Relaxed structures: SrSnO3/Sr0.5Pb0.5SnO3 on SrSnO3(001)

Each layer is strained to the substrate's lattice, and an alloy is one ordered cell. In a superlattice, the layers' middles were held while the interfaces relaxed.

Bulk Sr0.5Pb0.5SnO3, strained in its (001) plane, started from a⁻a⁻c⁻ tilts (Sr0.5Pb0.5SnO3), relaxed in r2SCAN:
{"group": "P2/c", "cell": {"a": 5.723, "b": 5.723, "c": 8.175, "beta": 90.56}, "sites": [["O", "2e", 0, 0.4489, 0.75], ["O", "2f", 0.5, 0.048, 0.75], ["O", "4g", 0.2129, 0.2129, 0.023], ["O", "4g", 0.2933, 0.2938, 0.4798], ["Pb", "2e", 0, 0.0084, 0.75], ["Sn", "2c", 0, 0.5, 0], ["Sn", "2d", 0.5, 0, 0], ["Sr", "2f", 0.5, 0.4973, 0.75]]}

A superlattice of the two layers (72 O, 6 Pb, 24 Sn and 18 Sr atoms), relaxed in r2SCAN:
120
Lattice="5.723 0 0 0 5.723 0 0 0 48.6738" pbc="T T T"
Sn 0.003 0.01 0.004
Sn 2.855 2.855 -0.002
O 4.081 1.222 0.255
O 4.473 4.11 0.275
O 0.372 0.041 2.035
Pb 5.688 2.78 2.026
O 2.496 2.922 2.033
Sr 2.891 5.579 2.036
O 4.085 1.228 3.821
O 4.451 4.134 3.761
Sn 0 0.001 4.07
Sn 2.861 2.86 4.069
O 1.636 4.493 4.319
O 1.272 1.589 4.377
Sr 2.835 0.133 6.105
O 3.229 2.82 6.104
Pb 0.033 2.96 6.103
O 5.355 5.658 6.104
O 1.269 1.591 7.831
O 1.638 4.495 7.896
Sn 0 0 8.139
Sn 2.861 2.861 8.139
O 4.085 1.228 8.382
O 4.454 4.132 8.448
O 0.367 0.068 10.174
Pb 5.692 2.761 10.174
O 2.494 2.901 10.174
Sr 2.888 5.589 10.174
O 4.454 4.132 11.9
O 4.085 1.228 11.966
Sn 0 0 12.209
Sn 2.861 2.861 12.209
O 1.269 1.591 12.517
O 1.638 4.495 12.452
Sr 2.835 0.134 14.244
O 3.229 2.822 14.244
Pb 0.031 2.962 14.244
O 5.356 5.655 14.244
O 1.27 1.591 15.969
O 1.638 4.495 16.033
Sn 0 0 16.277
Sn 2.861 2.862 16.277
O 4.086 1.229 16.521
O 4.453 4.132 16.585
O 0.369 0.063 18.311
Pb 5.688 2.763 18.312
O 2.493 2.903 18.311
Sr 2.888 5.59 18.31
O 4.45 4.134 20.037
O 4.088 1.231 20.093
Sn 2.862 2.862 20.344
Sn 5.722 5.722 20.344
O 1.637 4.494 20.594
O 1.273 1.587 20.653
Sr 2.831 0.144 22.376
O 3.229 2.8 22.379
Pb 0.035 2.947 22.386
O 5.35 5.677 22.377
O 1.252 1.61 24.134
O 1.641 4.498 24.153
Sn 2.868 2.867 24.412
Sn 5.72 5.713 24.406
O 4.106 1.247 24.688
O 4.467 4.121 24.726
O 0.381 0.083 26.43
Sr 5.693 2.707 26.436
O 2.477 2.926 26.432
Sr 2.89 5.577 26.434
O 4.107 1.246 28.171
O 4.479 4.107 28.167
Sn 2.862 2.861 28.453
Sn 0 5.722 28.452
O 1.245 1.614 28.74
O 1.617 4.477 28.735
Sr 2.83 0.151 30.474
O 3.246 2.786 30.474
Sr 0.031 3.013 30.474
O 5.339 5.645 30.474
O 1.244 1.616 32.209
O 1.618 4.477 32.209
Sn 0 0 32.495
Sn 2.861 2.861 32.495
O 4.105 1.246 32.781
O 4.479 4.107 32.781
O 0.384 0.076 34.517
Sr 5.692 2.71 34.517
O 2.477 2.938 34.517
Sr 2.893 5.572 34.517
O 4.105 1.246 36.254
O 4.479 4.107 36.254
Sn 0 0 36.539
Sn 2.861 2.861 36.539
O 1.244 1.616 36.825
O 1.618 4.477 36.825
Sr 2.83 0.151 38.562
O 3.246 2.785 38.562
Sr 0.031 3.013 38.562
O 5.339 5.647 38.562
O 1.243 1.616 40.298
O 1.618 4.478 40.299
Sn 0 0 40.584
Sn 2.862 2.861 40.584
O 4.105 1.245 40.87
O 4.48 4.107 40.87
O 0.384 0.078 42.606
Sr 5.692 2.711 42.606
O 2.478 2.936 42.606
Sr 2.893 5.572 42.607
O 4.105 1.245 44.347
O 4.479 4.108 44.342
Sn 0 0.001 44.629
Sn 2.861 2.862 44.628
O 1.243 1.617 44.914
O 1.617 4.477 44.91
Sr 2.833 0.146 46.649
Sr 0.03 3.017 46.647
O 3.245 2.797 46.65
O 5.343 5.639 46.653
O 1.255 1.603 48.358
O 1.618 4.477 48.397
